Relaxed structures from a DFT study of a Si dangling bond (backed by one Ge, one O and one Si) near the interface of SiO2 on Si0.5Ge0.5(001) strained to Si

They can include metastable forms and reference structures, such as a clean host or a free molecule. Learned potentials proposed many of the starting structures, and made any amorphous part.

A reaction's end (Ge44H7O69Si89, net moment 1 μB), relaxed in r2SCAN:
209
Lattice="10.8886 0 0 0 10.8886 0 0.5626 0.159 30.5215" pbc="T T T"
O 2.89 8.147 0.145
O 8.396 2.679 0.257
Si 4.334 4.14 0.615
Si 1.697 7.092 0.58
Si 3.971 9.287 0.66
Si 1.466 1.183 0.77
Si 7.296 1.549 0.754
Si 9.449 3.81 0.847
Si 7.547 7.343 0.776
Si 9.175 9.122 0.777
Si 2.793 5.406 1.882
Ge 5.69 2.784 2.012
Si 8.31 5.482 2.04
Ge 0.157 8.219 1.988
Ge 5.658 8.203 1.959
Ge 0.161 2.629 2.115
Si 2.848 10.783 2.092
Si 8.283 10.833 2.127
Ge 4.214 6.758 3.32
Ge 4.233 1.37 3.377
Si 1.543 4.074 3.399
Ge 9.651 1.283 3.533
Si 6.987 4.139 3.47
Ge 9.723 6.782 3.452
Si 1.495 9.498 3.494
Si 6.895 9.55 3.497
Si 2.897 2.754 4.795
Si 8.322 2.756 4.842
Ge 5.549 5.418 4.846
Si 2.886 8.137 4.788
Si 8.318 8.188 4.809
Ge 0.18 5.377 4.865
Ge 0.144 10.812 4.932
Ge 5.545 10.885 4.89
Ge 1.555 1.373 6.231
Ge 1.579 6.781 6.247
Ge 6.978 6.813 6.226
Si 4.164 9.498 6.237
Ge 6.982 1.382 6.255
Si 4.196 4.068 6.255
Si 9.659 4.054 6.26
Si 9.62 9.483 6.284
Si 8.304 5.4 7.626
Ge 0.159 8.16 7.649
Ge 5.586 8.2 7.646
Si 2.845 10.845 7.638
Ge 0.16 2.732 7.669
Ge 5.597 2.76 7.664
Si 2.876 5.395 7.673
Si 8.298 10.856 7.661
Ge 4.188 1.349 9.024
Ge 9.653 6.76 9.038
Ge 9.642 1.34 9.078
Si 1.546 4.062 9.072
Si 6.99 4.088 9.069
Ge 4.212 6.797 9.073
Si 1.517 9.519 9.057
Si 6.954 9.538 9.066
Si 8.305 8.161 10.405
Si 2.892 2.731 10.459
Si 8.312 2.748 10.481
Ge 5.61 5.41 10.485
Ge 11.035 5.375 10.463
Si 2.861 8.2 10.461
Ge 11.031 10.834 10.489
Ge 5.556 10.883 10.458
Si 9.601 9.473 11.827
Ge 1.567 1.347 11.869
Ge 6.918 1.397 11.882
Si 4.225 4.064 11.877
Si 9.667 4.06 11.895
Ge 1.544 6.772 11.853
Ge 7.013 6.808 11.88
Si 4.174 9.564 11.867
Ge 10.964 8.109 13.217
Ge 5.591 8.239 13.21
Si 8.223 10.799 13.18
Ge 11.075 2.722 13.275
Si 2.914 5.406 13.263
Si 8.346 5.409 13.299
Si 2.87 10.88 13.336
Ge 5.566 2.789 13.382
Ge 9.605 1.242 14.509
Ge 4.271 6.845 14.633
Si 1.462 9.434 14.564
Si 1.596 4.071 14.665
Si 6.919 9.536 14.68
Ge 4.178 1.391 14.832
Si 7.023 4.143 14.753
Ge 9.648 6.773 14.77
Si 10.939 10.716 15.865
Si 8.379 2.654 15.975
Si 2.806 8.161 15.977
Ge 11.134 5.381 16.105
Ge 5.82 5.707 16.129
Si 8.274 8.234 16.086
Si 3.028 2.989 16.229
Ge 5.623 10.884 16.186
O 1.089 0.887 16.562
Si 10.086 3.601 17.255
Si 7.322 1.16 17.431
Si 4.238 4.596 17.367
Si 1.836 6.575 17.407
Si 3.98 9.6 17.364
Si 9.447 9.75 17.377
Si 0.81 1.991 17.717
O 2.304 2.643 17.72
Ge 6.953 7.181 17.778
O 3.074 5.628 17.922
O 8.418 10.923 17.924
H 3.065 10.551 18.055
O 5.025 3.964 18.646
H 9.662 3.988 18.613
O 6.821 2.003 18.738
O 1.122 7.203 18.73
O 10.007 8.956 18.703
Si 5.352 8.558 18.888
O 11.22 1.174 19.031
Si 6.339 3.403 19.392
O 7.562 4.477 19.418
O 9.606 6.41 19.479
Si 10.648 7.665 19.456
Si 8.022 6.029 19.658
O 5.955 9.853 19.725
O 4.774 7.531 20.04
Si 10.938 1.232 20.619
O 5.878 3.119 20.899
O 9.349 1.188 20.992
O 11.049 8.136 20.951
O 0.694 2.61 21.129
O 7.746 6.328 21.245
Si 5.653 10.422 21.218
O 4.66 0.804 21.269
O 0.714 10.779 21.257
O 3.278 2.987 21.494
Si 4.571 7.688 21.645
Si 4.73 2.354 21.734
O 7.048 10.913 21.841
O 1.607 4.982 21.852
Si 10.938 9.443 21.898
Si 1.795 3.364 22.029
O 3.041 7.297 21.987
O 4.941 9.218 22.047
Si 8.604 0.27 22.115
O 9.358 9.726 22.146
O 5.524 6.695 22.481
Si 7.018 6.125 22.686
Si 2.332 6.085 22.788
O 6.981 4.57 23.158
O 5.211 2.529 23.273
O 0.781 9.166 23.303
O 8.741 0.989 23.549
O 1.518 2.853 23.534
O 3.481 5.264 23.582
O 1.323 6.675 23.895
O 7.716 6.989 23.867
Si 6.195 3.51 24.111
H 1.948 3.279 24.283
Si 0.671 8.042 24.455
O 10.031 7.729 24.79
Si 8.091 1.226 25.002
O 7.201 2.576 24.962
Si 3.908 5.146 25.126
O 5.312 4.36 25.171
Si 8.58 7.223 25.215
O 7.197 10.814 25.421
O 2.7 4.276 25.779
O 4.053 6.599 25.803
O 1.407 8.562 25.776
O 9.318 1.459 26.028
O 8.681 5.807 26.015
O 7.966 8.379 26.183
O 5.45 8.837 26.203
H 2.841 10.579 26.319
Si 6.889 9.568 26.421
O 0.76 2.714 26.639
Si 4.564 7.666 26.909
Si 2.168 9.419 26.913
Si 10.167 2.25 27.142
Si 2.029 3.609 27.088
O 9.384 3.631 27.512
Si 8.984 5.211 27.492
O 3.279 8.408 27.564
O 3.155 2.655 27.745
O 5.352 4.142 27.93
O 6.909 10.192 27.924
O 5.43 6.83 28.005
O 1.094 9.943 28.006
O 1.626 4.811 28.087
O 10.214 6.095 28.114
O 5.364 1.462 28.313
O 10.38 1.188 28.361
O 7.639 5.381 28.371
Si 4.559 2.846 28.513
Si 6.048 5.453 28.605
Si 6.174 0.243 29.018
Si 0.583 5.615 29.027
Si 11.101 10.789 29.061
H 0.939 2.689 29.352
H 1.643 2.766 29.582
O 1.433 6.789 29.747
O 10.005 9.806 29.745
H 7.798 7.273 29.869
O 5.139 10.219 29.868
O 7.294 0.928 29.956
O 4.266 3.196 30.076
O 10.821 4.652 30.137
O 5.743 5.375 30.204
O 1.164 0.377 30.279

A reaction's end (Ge44H7O69Si89, net moment 1 μB), relaxed in r2SCAN:
209
Lattice="10.8886 0 0 0 10.8886 0 0.5626 0.159 30.5215" pbc="T T T"
H 2.629 1.247 0.107
O 2.877 8.17 0.147
Si 1.195 1.554 0.16
O 8.411 2.667 0.285
Si 4.363 4.202 0.618
Si 1.698 7.102 0.589
Si 3.935 9.324 0.673
Si 7.304 1.54 0.767
Si 7.518 7.325 0.792
Si 9.137 9.09 0.762
Si 9.461 3.802 0.877
Si 2.819 5.441 1.896
Ge 5.684 2.784 1.999
Ge 0.139 8.221 1.976
Ge 5.641 8.226 1.97
Ge 0.238 2.609 2.083
Si 8.303 5.475 2.057
Si 8.296 10.819 2.124
Si 2.846 10.755 2.179
Ge 4.227 6.775 3.343
Ge 4.241 1.365 3.381
Si 1.579 4.073 3.386
Ge 9.713 1.256 3.491
Si 6.992 4.116 3.472
Ge 9.728 6.776 3.453
Si 1.476 9.476 3.512
Si 6.908 9.549 3.505
Si 8.367 2.737 4.81
Si 2.916 2.753 4.801
Si 2.89 8.132 4.806
Si 8.328 8.182 4.817
Ge 0.195 5.367 4.853
Ge 5.564 5.411 4.85
Ge 5.566 10.887 4.899
Ge 0.151 10.798 4.952
Ge 1.569 1.369 6.232
Ge 7.022 1.377 6.246
Si 9.675 4.045 6.249
Ge 6.99 6.806 6.231
Si 4.173 9.501 6.239
Si 4.212 4.065 6.262
Ge 1.589 6.763 6.254
Si 9.624 9.473 6.298
Si 8.32 5.39 7.622
Ge 5.594 8.195 7.646
Si 2.858 10.845 7.643
Ge 0.172 2.727 7.668
Ge 5.628 2.755 7.655
Si 2.888 5.385 7.682
Ge 0.171 8.149 7.653
Si 8.311 10.849 7.672
Ge 4.209 1.348 9.019
Ge 9.664 6.751 9.039
Ge 9.656 1.337 9.083
Si 1.555 4.053 9.077
Si 7.006 4.084 9.07
Ge 4.221 6.794 9.076
Si 1.529 9.514 9.058
Si 6.96 9.532 9.069
Si 8.314 8.154 10.405
Si 2.907 2.724 10.459
Si 8.323 2.744 10.484
Ge 5.622 5.405 10.484
Ge 11.045 5.369 10.466
Si 2.87 8.197 10.464
Ge 11.044 10.829 10.491
Ge 5.564 10.878 10.461
Si 9.608 9.469 11.825
Ge 1.58 1.342 11.869
Ge 6.926 1.393 11.883
Si 4.235 4.061 11.876
Si 9.676 4.056 11.898
Ge 1.552 6.769 11.855
Ge 7.021 6.804 11.883
Si 4.182 9.561 11.87
Ge 10.969 8.105 13.217
Ge 5.598 8.235 13.212
Si 8.23 10.794 13.18
Ge 11.084 2.717 13.274
Si 2.922 5.403 13.263
Si 8.354 5.405 13.301
Si 2.878 10.875 13.339
Ge 5.574 2.785 13.383
Ge 9.611 1.239 14.508
Ge 4.276 6.842 14.634
Si 1.465 9.431 14.564
Si 1.603 4.069 14.664
Si 6.924 9.532 14.681
Ge 4.184 1.389 14.834
Si 7.028 4.14 14.754
Ge 9.652 6.772 14.771
Si 10.943 10.713 15.864
Si 8.383 2.65 15.974
Si 2.806 8.156 15.976
Ge 11.139 5.38 16.102
Ge 5.824 5.704 16.13
Si 8.276 8.23 16.09
Si 3.032 2.987 16.229
Ge 5.626 10.88 16.188
O 1.093 0.887 16.558
Si 10.088 3.603 17.251
Si 7.325 1.158 17.432
Si 4.241 4.595 17.368
Si 1.836 6.572 17.411
Si 3.979 9.596 17.36
Si 9.449 9.748 17.377
Si 0.811 1.993 17.711
O 2.307 2.642 17.719
Ge 6.953 7.178 17.783
O 3.076 5.626 17.924
O 8.421 10.921 17.925
H 3.065 10.549 18.051
O 5.028 3.963 18.646
H 9.666 3.991 18.609
O 6.824 2.002 18.738
O 1.119 7.196 18.734
O 10.009 8.953 18.701
Si 5.343 8.551 18.887
O 11.212 1.177 19.023
Si 6.341 3.401 19.394
O 7.565 4.474 19.424
O 9.602 6.412 19.494
Si 10.647 7.665 19.461
Si 8.018 6.028 19.669
O 5.941 9.853 19.716
O 4.764 7.531 20.044
Si 10.928 1.244 20.61
O 5.875 3.117 20.899
O 9.339 1.202 20.982
O 11.049 8.148 20.952
O 0.685 2.624 21.114
Si 5.638 10.428 21.206
O 4.643 0.808 21.255
O 7.731 6.324 21.254
O 0.706 10.794 21.25
O 3.268 2.998 21.48
Si 4.559 7.695 21.648
Si 4.716 2.357 21.725
O 1.601 4.995 21.836
O 7.036 10.921 21.82
Si 10.931 9.46 21.891
Si 1.786 3.377 22.016
O 3.027 7.311 21.993
O 4.93 9.227 22.043
Si 8.589 0.281 22.1
O 9.349 9.74 22.133
O 5.511 6.706 22.491
Si 7.003 6.13 22.696
Si 2.305 6.1 22.785
O 6.952 4.576 23.171
O 5.186 2.53 23.267
O 0.772 9.191 23.298
O 8.709 1.001 23.534
O 1.506 2.867 23.521
O 3.445 5.286 23.599
O 1.268 6.687 23.868
O 7.71 6.99 23.874
Si 6.162 3.511 24.114
H 1.92 3.301 24.274
Si 0.652 8.063 24.444
O 10.008 7.793 24.799
Si 8.071 1.234 24.991
O 7.167 2.576 24.964
Si 3.871 5.149 25.142
O 5.268 4.351 25.173
Si 8.571 7.242 25.221
O 7.189 10.817 25.424
O 2.655 4.284 25.789
O 4.032 6.595 25.831
O 1.424 8.558 25.754
O 9.312 1.485 25.993
O 8.715 5.824 26.011
O 7.929 8.377 26.196
O 5.417 8.854 26.196
Si 6.859 9.577 26.424
H 2.794 10.603 26.37
O 0.762 2.674 26.683
Si 4.543 7.681 26.918
Si 2.134 9.415 26.923
Si 10.145 2.242 27.142
Si 2.029 3.582 27.106
O 9.377 3.634 27.506
Si 9.003 5.22 27.488
O 3.256 8.417 27.578
O 3.195 2.654 27.724
O 5.373 4.188 27.925
O 6.867 10.205 27.926
O 5.435 6.869 28.013
O 1.016 9.897 27.994
O 1.64 4.756 28.138
O 10.245 6.077 28.121
O 10.288 1.143 28.336
O 5.398 1.522 28.368
O 7.658 5.42 28.358
Si 4.575 2.901 28.517
Si 6.069 5.496 28.605
Si 6.171 0.263 29.04
Si 10.978 10.726 29.027
Si 0.597 5.584 29.051
H 1.445 2.674 29.605
O 9.9 9.716 29.698
O 1.448 6.764 29.761
H 7.786 7.26 29.883
O 5.116 10.263 29.893
O 7.322 0.9 29.973
O 4.25 3.317 30.057
O 10.827 4.624 30.154
O 5.79 5.422 30.21
O 0.972 0.329 30.293

A reaction's end (Ge44H7O69Si89, net moment 1 μB), relaxed in r2SCAN:
209
Lattice="10.8886 0 0 0 10.8886 0 0.5626 0.159 30.5215" pbc="T T T"
O 2.845 8.141 0.127
O 8.34 2.651 0.268
Si 1.671 7.069 0.586
Si 3.93 9.287 0.624
Si 4.406 4.112 0.664
Si 7.541 7.362 0.747
Si 1.465 1.264 0.752
Si 7.244 1.53 0.777
Si 9.397 3.789 0.818
Si 9.184 9.144 0.761
Si 2.819 5.402 1.883
Ge 5.638 8.215 1.928
Si 8.303 5.497 2.014
Ge 0.152 8.227 1.987
Ge 0.12 2.651 2.115
Ge 5.723 2.788 2.094
Si 2.836 10.82 2.055
Si 8.268 10.822 2.127
Ge 4.215 6.768 3.316
Ge 4.22 1.371 3.388
Si 1.536 4.082 3.387
Ge 9.712 6.788 3.441
Ge 9.631 1.286 3.53
Si 7.016 4.167 3.5
Si 1.497 9.524 3.471
Si 6.876 9.543 3.488
Si 2.879 2.759 4.794
Si 2.887 8.158 4.772
Si 8.303 8.188 4.803
Si 8.333 2.767 4.859
Ge 0.176 5.388 4.855
Ge 5.55 5.436 4.852
Ge 0.138 10.82 4.921
Ge 5.539 10.886 4.889
Ge 1.545 1.378 6.232
Si 4.189 4.075 6.245
Ge 1.576 6.797 6.23
Ge 6.975 6.821 6.237
Si 4.16 9.503 6.238
Ge 6.976 1.389 6.251
Si 9.67 4.064 6.268
Si 9.612 9.488 6.271
Si 8.303 5.404 7.628
Ge 0.152 8.167 7.638
Ge 5.58 8.207 7.65
Si 2.838 10.85 7.635
Ge 0.161 2.738 7.676
Ge 5.588 2.766 7.657
Si 2.87 5.407 7.66
Si 8.293 10.861 7.653
Ge 4.183 1.354 9.019
Ge 9.652 6.766 9.034
Ge 9.636 1.343 9.075
Si 1.547 4.072 9.069
Si 6.984 4.09 9.064
Ge 4.205 6.8 9.069
Si 1.51 9.523 9.051
Si 6.951 9.546 9.063
Si 8.302 8.165 10.4
Si 2.89 2.737 10.455
Si 8.304 2.75 10.477
Ge 5.604 5.411 10.479
Ge 11.032 5.381 10.46
Si 2.853 8.203 10.456
Ge 11.025 10.836 10.484
Ge 5.552 10.888 10.455
Si 9.596 9.476 11.824
Ge 1.564 1.349 11.86
Ge 6.914 1.399 11.881
Si 4.222 4.066 11.874
Si 9.662 4.062 11.887
Ge 1.538 6.777 11.852
Ge 7.009 6.81 11.872
Si 4.169 9.566 11.86
Ge 10.956 8.111 13.218
Ge 5.586 8.24 13.201
Si 8.22 10.8 13.179
Ge 11.069 2.721 13.265
Si 2.908 5.408 13.258
Si 8.341 5.41 13.29
Si 2.865 10.881 13.328
Ge 5.56 2.789 13.379
Ge 9.608 1.241 14.506
Ge 4.269 6.844 14.625
Si 1.457 9.438 14.561
Si 1.59 4.069 14.655
Si 7.02 4.141 14.746
Si 6.913 9.534 14.674
Ge 4.172 1.388 14.827
Ge 9.639 6.771 14.766
Si 10.933 10.711 15.869
Si 8.375 2.65 15.966
Si 2.805 8.162 15.967
Ge 11.126 5.375 16.095
Ge 5.814 5.701 16.12
Si 8.258 8.226 16.084
Si 3.02 2.986 16.218
Ge 5.617 10.88 16.181
O 1.076 0.87 16.594
Si 10.077 3.597 17.251
Si 7.319 1.156 17.421
Si 4.233 4.59 17.357
Si 1.833 6.57 17.388
Si 3.975 9.599 17.36
Si 9.435 9.738 17.371
Si 0.805 1.995 17.729
O 2.298 2.648 17.711
Ge 6.933 7.175 17.775
O 3.069 5.622 17.907
O 8.414 10.919 17.918
H 3.057 10.552 18.046
O 5.015 3.959 18.639
H 9.644 3.985 18.605
O 6.816 1.999 18.726
O 1.117 7.199 18.708
O 9.999 8.948 18.699
Si 5.322 8.539 18.892
O 11.236 1.214 19.07
Si 6.325 3.392 19.388
O 7.544 4.47 19.429
O 9.6 6.389 19.437
Si 10.639 7.646 19.435
Si 8.015 6.023 19.642
O 5.933 9.814 19.754
O 4.709 7.506 20.019
Si 10.92 1.19 20.648
O 5.859 3.086 20.888
O 11.04 8.087 20.937
O 9.323 1.105 20.984
O 7.762 6.354 21.226
O 0.706 10.724 21.244
O 4.676 0.762 21.329
O 0.641 2.542 21.265
Si 5.633 10.357 21.257
O 3.269 2.92 21.502
Si 4.523 7.622 21.63
Si 4.738 2.323 21.758
Si 10.946 9.385 21.894
O 7.042 10.803 21.893
O 1.56 4.865 22.008
O 3.007 7.185 21.986
Si 8.598 0.192 22.126
Si 1.814 3.253 22.118
O 4.884 9.152 22.054
O 9.371 9.661 22.172
O 5.51 6.632 22.428
Si 7.021 6.123 22.657
Si 2.333 6.001 22.866
O 7.036 4.563 23.115
O 5.243 2.544 23.281
O 0.819 9.105 23.281
O 8.764 0.945 23.542
O 1.833 2.674 23.626
O 3.515 5.223 23.636
O 7.671 7.01 23.849
O 1.342 6.631 23.969
Si 6.248 3.525 24.093
H 1.096 2.742 24.235
Si 0.666 8.011 24.459
O 10.01 7.717 24.733
O 7.262 2.587 24.93
Si 8.113 1.216 24.99
O 5.42 4.401 25.171
Si 3.978 5.122 25.169
Si 8.556 7.24 25.185
O 7.194 10.832 25.428
O 4.098 6.61 25.789
O 1.347 8.568 25.793
O 2.866 4.242 25.921
O 9.355 1.453 26
O 8.654 5.827 25.989
O 7.969 8.401 26.162
O 5.45 8.855 26.236
H 2.835 10.565 26.274
Si 6.891 9.584 26.429
O 0.776 2.72 26.547
Si 4.556 7.673 26.915
Si 2.152 9.426 26.897
Si 10.186 2.281 27.104
Si 2.022 3.607 27.114
O 9.395 3.661 27.439
Si 8.934 5.223 27.465
O 3.253 8.405 27.548
O 6.926 10.211 27.931
O 3.007 2.66 27.99
O 5.214 4.145 27.952
O 1.475 4.831 28.002
O 5.393 6.832 28.033
O 1.094 9.986 27.988
O 5.303 1.436 28.239
O 10.106 6.139 28.151
O 10.409 1.263 28.35
O 7.564 5.315 28.311
Si 4.512 2.81 28.572
Si 5.986 5.431 28.601
Si 6.123 0.247 28.994
Si 11.376 5.594 29.016
Si 11.122 10.858 29.038
O 1.359 6.724 29.791
H 7.796 7.261 29.843
O 10.035 9.885 29.753
O 5.083 10.197 29.813
O 7.185 0.955 29.98
O 10.723 4.54 30.039
O 1.214 0.491 30.205
O 4.477 3.055 30.175
O 5.746 5.359 30.211
H 2.196 3.749 30.345
H 2.359 4.477 30.355

A reaction's end (Ge44H7O69Si89, net moment 1 μB), relaxed in r2SCAN:
209
Lattice="10.8886 0 0 0 10.8886 0 0.5626 0.159 30.5215" pbc="T T T"
O 2.844 8.205 0.093
O 8.367 2.671 0.279
Si 1.672 7.124 0.515
Si 4.444 4.087 0.577
H 1.697 4.331 0.553
Si 3.932 9.341 0.598
Si 1.328 1.261 0.707
Si 9.14 9.106 0.737
Si 7.273 1.542 0.78
Si 7.5 7.344 0.76
Si 9.393 3.821 0.874
Si 2.551 5.147 1.525
Ge 5.597 8.214 1.913
Ge 0.138 8.23 1.957
Si 2.812 10.885 2
Ge 5.724 2.797 2.077
Si 8.269 5.505 2.052
Si 8.261 10.803 2.116
Ge 0.088 2.647 2.168
Ge 4.185 6.767 3.312
Ge 4.211 1.388 3.368
Si 1.524 4.077 3.409
Ge 9.713 6.796 3.435
Si 1.483 9.558 3.422
Ge 9.6 1.266 3.539
Si 6.991 4.165 3.515
Si 6.858 9.531 3.481
Si 2.857 8.179 4.744
Si 2.884 2.767 4.797
Si 8.298 8.19 4.796
Si 8.312 2.758 4.862
Ge 0.171 5.399 4.858
Ge 5.522 5.442 4.853
Ge 0.131 10.816 4.915
Ge 5.522 10.888 4.87
Ge 1.537 1.381 6.222
Ge 1.561 6.819 6.223
Ge 6.971 6.826 6.233
Si 4.145 9.508 6.223
Ge 6.954 1.386 6.251
Si 4.178 4.082 6.256
Si 9.66 4.062 6.259
Si 9.603 9.49 6.27
Si 8.294 5.4 7.623
Ge 5.565 8.211 7.638
Ge 11.025 8.17 7.643
Si 2.828 10.852 7.63
Si 8.28 10.861 7.649
Ge 0.153 2.739 7.669
Ge 5.576 2.766 7.661
Si 2.854 5.421 7.654
Ge 4.171 1.353 9.02
Ge 9.64 6.764 9.034
Si 1.5 9.526 9.049
Ge 9.626 1.345 9.069
Si 1.535 4.078 9.063
Si 6.977 4.088 9.063
Ge 4.196 6.804 9.066
Si 6.94 9.544 9.058
Si 8.29 8.164 10.398
Si 2.878 2.741 10.451
Si 8.297 2.748 10.475
Ge 5.596 5.412 10.475
Ge 11.021 5.379 10.46
Si 2.845 8.205 10.454
Ge 11.015 10.838 10.481
Ge 5.542 10.887 10.453
Ge 1.53 6.777 11.848
Si 9.588 9.474 11.821
Ge 1.553 1.351 11.857
Ge 6.908 1.395 11.879
Si 4.214 4.066 11.87
Si 9.653 4.059 11.887
Ge 6.999 6.808 11.872
Si 4.161 9.565 11.86
Ge 10.949 8.11 13.216
Ge 5.578 8.238 13.201
Si 8.214 10.798 13.18
Ge 11.06 2.719 13.266
Si 2.901 5.408 13.255
Si 8.332 5.407 13.29
Si 2.856 10.88 13.325
Ge 5.554 2.786 13.375
Ge 9.602 1.236 14.512
Ge 4.262 6.842 14.625
Si 1.45 9.437 14.56
Si 1.583 4.068 14.651
Si 7.014 4.135 14.745
Si 6.908 9.528 14.675
Ge 4.166 1.384 14.824
Ge 9.634 6.767 14.764
Si 10.928 10.706 15.875
Si 8.368 2.646 15.971
Si 2.797 8.159 15.967
Ge 11.12 5.371 16.095
Ge 5.809 5.696 16.117
Si 8.255 8.219 16.085
Si 3.016 2.986 16.21
Ge 5.611 10.875 16.179
O 1.073 0.859 16.606
Si 10.075 3.591 17.252
Si 7.311 1.148 17.423
Si 4.227 4.587 17.352
Si 1.826 6.567 17.39
Si 3.974 9.59 17.361
Si 9.43 9.73 17.376
Si 0.807 1.992 17.733
O 2.298 2.648 17.704
Ge 6.936 7.158 17.773
O 3.063 5.62 17.904
O 8.409 10.913 17.918
H 3.061 10.541 18.057
O 5.007 3.95 18.632
H 9.648 3.983 18.606
O 6.801 1.983 18.73
O 1.11 7.192 18.711
O 9.992 8.941 18.706
Si 5.327 8.521 18.885
O 0.366 1.225 19.087
Si 6.314 3.381 19.385
O 7.54 4.452 19.415
O 9.595 6.383 19.447
Si 10.634 7.639 19.443
Si 8.013 6.002 19.647
O 5.949 9.791 19.744
O 4.715 7.489 20.013
Si 10.927 1.182 20.662
O 5.846 3.088 20.887
O 11.039 8.08 20.945
O 9.327 1.089 20.974
O 7.76 6.303 21.236
Si 5.641 10.342 21.242
O 4.681 0.746 21.291
O 0.639 2.525 21.309
O 0.711 10.712 21.251
O 3.268 2.9 21.532
Si 4.527 7.609 21.624
Si 4.741 2.297 21.754
Si 10.951 9.376 21.906
O 7.045 10.791 21.884
O 1.558 4.857 22.021
O 3.011 7.173 21.977
O 4.887 9.141 22.042
Si 8.6 0.185 22.122
Si 1.816 3.246 22.148
O 9.376 9.655 22.186
O 5.512 6.622 22.427
Si 7.011 6.086 22.665
Si 2.342 5.995 22.868
O 7.003 4.532 23.142
O 5.267 2.471 23.275
O 0.829 9.101 23.293
O 8.765 0.955 23.527
O 3.525 5.206 23.626
O 1.841 2.691 23.667
O 7.675 6.967 23.853
O 1.383 6.64 23.99
Si 6.234 3.47 24.111
H 1.085 2.738 24.255
Si 0.677 8.007 24.473
O 10.02 7.685 24.704
Si 8.154 1.205 24.996
O 7.266 2.555 24.957
O 5.358 4.305 25.181
Si 3.974 5.131 25.164
Si 8.58 7.186 25.176
O 7.28 10.798 25.455
O 4.204 6.629 25.726
O 1.314 8.573 25.827
O 9.429 1.45 25.965
O 2.787 4.402 25.965
O 8.709 5.762 25.958
O 7.995 8.332 26.171
O 5.49 8.884 26.253
H 2.821 10.547 26.321
Si 6.959 9.55 26.447
O 0.829 2.715 26.608
Si 4.612 7.67 26.892
Si 2.159 9.392 26.936
Si 10.234 2.24 27.118
Si 2.099 3.582 27.152
Si 9.019 5.178 27.439
O 9.41 3.597 27.465
O 3.283 8.356 27.521
O 3.206 2.598 27.8
O 5.378 4.139 27.887
O 10.27 6.04 28.038
O 5.459 6.824 28
O 7.027 10.149 27.96
O 1.149 9.93 28.087
O 5.473 1.417 28.15
O 10.431 1.187 28.34
O 1.631 4.646 28.266
O 7.679 5.367 28.319
Si 4.671 2.788 28.459
Si 6.088 5.439 28.569
Si 6.218 0.229 28.977
Si 0.57 5.572 29.048
Si 11.065 10.763 29.075
O 1.372 6.822 29.699
O 9.932 9.767 29.686
O 5.126 10.233 29.794
H 7.78 7.242 29.854
O 7.255 0.947 29.977
O 4.585 3.03 30.061
O 10.727 4.657 30.145
H 2.498 2.299 30.229
O 5.813 5.353 30.173
O 0.977 0.347 30.391
